Relaxed structures: NbF2Cl2

In NbF2Cl2 at 4.5 GPa, every Nb atom was replaced by Mn, Mo or Ta. Each began in the structure of NbF2Cl2, and the atoms and the lattice relaxed at 4.5 GPa within its symmetry.

NbF2Cl2 (P2/c), at 4.5 GPa, relaxed in r2SCAN+rVV10 (our DFT code):
{"group": "P2/c", "cell": {"a": 4.4, "b": 7.78, "c": 4.955, "beta": 90.72}, "sites": [["Cl", "4g", 0.2575, 0.345, 0.5024], ["F", "4g", 0.2313, 0.0667, 0.9356], ["Nb", "2e", 0, 0.1508, 0.25]]}

NbF2Cl2 (P2/c), at 4.5 GPa, relaxed in vdW-DF2 (VASP):
{"group": "P2/c", "cell": {"a": 4.573, "b": 7.898, "c": 5.085, "beta": 92.12}, "sites": [["Cl", "4g", 0.2591, 0.3457, 0.5008], ["F", "4g", 0.23, 0.0687, 0.9431], ["Nb", "2e", 0, 0.1518, 0.25]]}

MnF2Cl2 (P2/c), at 4.5 GPa, spin-polarized, relaxed in r2SCAN+rVV10 (our DFT code):
{"group": "P2/c", "cell": {"a": 4.804, "b": 6.782, "c": 4.835, "beta": 99.85}, "sites": [["Cl", "4g", 0.2658, 0.3386, 0.4777], ["F", "4g", 0.2124, 0.0874, 0.9723], ["Mn", "2e", 0, 0.127, 0.25]]}

MnF2Cl2 (P2/c), at 4.5 GPa, spin-polarized, relaxed in rVV10 (our DFT code):
{"group": "P2/c", "cell": {"a": 4.809, "b": 6.81, "c": 4.884, "beta": 99.66}, "sites": [["Cl", "4g", 0.2677, 0.3411, 0.4788], ["F", "4g", 0.2164, 0.0887, 0.9713], ["Mn", "2e", 0, 0.1296, 0.25]]}

MnF2Cl2 (P2/c), at 4.5 GPa, spin-polarized, relaxed in vdW-DF2 (VASP):
{"group": "P2/c", "cell": {"a": 4.886, "b": 6.931, "c": 4.954, "beta": 99.66}, "sites": [["Cl", "4g", 0.2672, 0.3386, 0.4772], ["F", "4g", 0.2145, 0.0882, 0.9716], ["Mn", "2e", 0, 0.1298, 0.25]]}

MoF2Cl2 (P2/c), at 4.5 GPa, spin-polarized, relaxed in r2SCAN+rVV10 (our DFT code):
{"group": "P2/c", "cell": {"a": 4.631, "b": 7.587, "c": 4.889, "beta": 92.5}, "sites": [["Cl", "4g", 0.258, 0.3462, 0.4925], ["F", "4g", 0.2394, 0.0636, 0.9615], ["Mo", "2e", 0, 0.1481, 0.25]]}

MoF2Cl2 (P2/c), at 4.5 GPa, spin-polarized, relaxed in rVV10 (our DFT code):
{"group": "P2/c", "cell": {"a": 4.638, "b": 7.591, "c": 4.962, "beta": 93.07}, "sites": [["Cl", "4g", 0.2598, 0.3488, 0.4924], ["F", "4g", 0.241, 0.0678, 0.9582], ["Mo", "2e", 0, 0.1481, 0.25]]}

MoF2Cl2 (P2/c), at 4.5 GPa, spin-polarized, relaxed in vdW-DF2 (VASP):
{"group": "P2/c", "cell": {"a": 4.729, "b": 7.72, "c": 5.049, "beta": 93.68}, "sites": [["Cl", "4g", 0.26, 0.3467, 0.4921], ["F", "4g", 0.2394, 0.0672, 0.9644], ["Mo", "2e", 0, 0.1485, 0.25]]}

TaF2Cl2 (P2/c), at 4.5 GPa, relaxed in r2SCAN+rVV10 (our DFT code):
{"group": "P2/c", "cell": {"a": 3.98, "b": 7.996, "c": 5.116, "beta": 90.03}, "sites": [["Cl", "4g", 0.2459, 0.3408, 0.9952], ["F", "4g", 0.2385, 0.0662, 0.5767], ["Ta", "2e", 0, 0.145, 0.25]]}

TaF2Cl2 (P2/c), at 4.5 GPa, relaxed in rVV10 (our DFT code):
{"group": "P2/c", "cell": {"a": 4.058, "b": 8.02, "c": 5.161, "beta": 90.21}, "sites": [["Cl", "4g", 0.2465, 0.3434, 0.5055], ["F", "4g", 0.2388, 0.0674, 0.9241], ["Ta", "2e", 0, 0.1471, 0.25]]}

TaF2Cl2 (P2/c), at 4.5 GPa, relaxed in vdW-DF2 (VASP):
{"group": "P2/c", "cell": {"a": 4.302, "b": 8.046, "c": 5.192, "beta": 91.07}, "sites": [["Cl", "4g", 0.2487, 0.343, 0.5036], ["F", "4g", 0.2337, 0.0669, 0.9307], ["Ta", "2e", 0, 0.1483, 0.25]]}
